Relaxed surfaces of Ga2Se3 (Imm2)

Miller indices refer to the conventional cell with roughly a = 3.9 Å, b = 11.5 Å, c = 5.5 Å. A slab's termination, or an adsorbate's site, needn't be the most stable one. Unless it was free, the lattice is the bulk crystal's, which may come from another functional.

A (130) slab (12 Ga and 18 Se atoms), relaxed in r2SCAN+rVV10:
30
Lattice="5.5621 0 0 -2.7811 8.1521 0 0 0 30.1342" pbc="T T F"
Se 4.146 1.193 8.095
Se 1.325 4.384 8.122
Se -1.358 6.831 8.172
Ga 2.354 2.46 8.746
Ga 2.876 5.501 9.541
Ga 0.183 7.886 9.576
Se 1.507 1.375 10.82
Se -1.2 3.999 10.905
Se 1.64 6.843 11.187
Ga 2.853 2.705 12.292
Ga 0.044 5.482 12.394
Se 4.341 1.307 13.642
Se -1.394 6.842 13.66
Se 1.555 4.132 13.787
Ga 0.025 8.114 15.006
Ga 0.025 2.783 15.128
Se 1.555 6.765 16.348
Se 1.56 1.439 16.492
Se 4.168 4.056 16.475
Ga 0.044 5.415 17.74
Ga 0.072 0.04 17.842
Se 1.64 4.055 18.947
Se -1.2 6.898 19.229
Se 4.289 1.37 19.314
Ga 0.183 3.012 20.558
Ga 2.876 5.397 20.593
Ga 5.135 0.286 21.388
Se 1.365 1.552 22.039
Se -1.358 4.066 21.963
Se 1.325 6.513 22.012

A (110) slab (8 Ga and 12 Se atoms), relaxed in r2SCAN+rVV10:
20
Lattice="5.5621 0 0 -2.7811 6.0887 0 0 0 27.3384" pbc="T T F"
Se -1.298 3.161 6.907
Se 1.448 0.806 7.836
Ga -0.285 4.875 8.071
Ga 2.887 2.463 8.695
Se 1.581 4.424 9.527
Se 4.329 1.781 10.592
Ga 0.043 3.732 11.312
Se -1.394 5.521 11.784
Ga 2.812 1.182 12.405
Se 1.56 3.147 13.129
Se 4.342 0.529 14.21
Ga 0.031 2.494 14.934
Se -1.394 4.243 15.555
Ga 0.043 6.032 16.027
Se 1.548 1.895 16.747
Se 1.581 5.34 17.811
Ga 0.105 1.212 18.644
Ga -0.285 4.889 19.268
Se 4.229 2.87 19.502
Se 1.483 0.514 20.432

A (100) slab (12 Ga and 18 Se atoms), relaxed in r2SCAN+rVV10:
30
Lattice="5.5621 0 0 0 11.5583 0 0 0 23.5227" pbc="T T F"
Se 4.769 5.779 6.11
Se 4.164 1.999 6.815
Se 4.164 9.559 6.815
Ga 5.323 3.913 7.363
Ga 5.323 7.645 7.363
Se 1.364 0 8.783
Ga 2.837 1.813 8.767
Ga 2.837 9.745 8.767
Se 1.558 3.953 8.947
Se 1.558 7.606 8.947
Se 4.164 5.779 10.61
Se 4.314 1.827 10.768
Se 4.314 9.732 10.768
Ga 0.017 3.913 10.868
Ga 0.017 7.645 10.868
Ga 2.798 1.866 12.655
Ga 2.798 9.692 12.655
Se 1.533 3.952 12.755
Se 1.533 7.606 12.755
Se 1.383 0 12.913
Se 4.339 1.827 14.575
Se 4.339 9.732 14.575
Se 4.145 5.779 14.74
Ga 0.056 3.966 14.756
Ga 0.056 7.592 14.756
Ga 2.542 1.866 16.159
Ga 2.542 9.693 16.159
Se 1.383 3.78 16.708
Se 1.383 7.778 16.708
Se 1.988 0 17.413

A (112) slab (12 Ga and 18 Se atoms), relaxed in r2SCAN+rVV10 with the first 10 atoms held:
30
Lattice="6.6937 0 0 -2.1879 8.3309 0 0 0 26.5859" pbc="T T F"
Se 2.179 6.732 11.389
Ga -0.009 6.964 12.168
Se -1.183 4.81 12.286
Ga 3.183 5.237 12.875
Se 1.983 3.097 12.987
Se 5.464 1.335 13.598
Ga 3.276 1.566 14.378
Se -0.086 7.744 14.496
Ga 4.28 8.171 15.085
Se 3.081 6.031 15.197
Se -0.083 0.867 7.116
Se 0.999 7.256 7.532
Ga 4.589 0.597 8.174
Ga -1.17 7.545 8.434
Se 4.265 5.536 8.471
Se 1.094 3.846 9.198
Ga 5.535 4.132 9.815
Se 4.394 1.932 10.179
Ga 2.04 2.266 10.609
Se 0.891 0.143 10.805
Se 0.027 4.565 16.384
Se 3.202 2.302 16.743
Ga 4.276 4.505 16.664
Se 6.132 0.669 17.397
Ga 0.903 2.606 17.565
Ga -1.648 7.263 18.538
Ga 1.072 5.347 18.644
Se 3.7 5.35 18.897
Se 0.501 7.544 19.276
Se 0.876 3.317 19.815
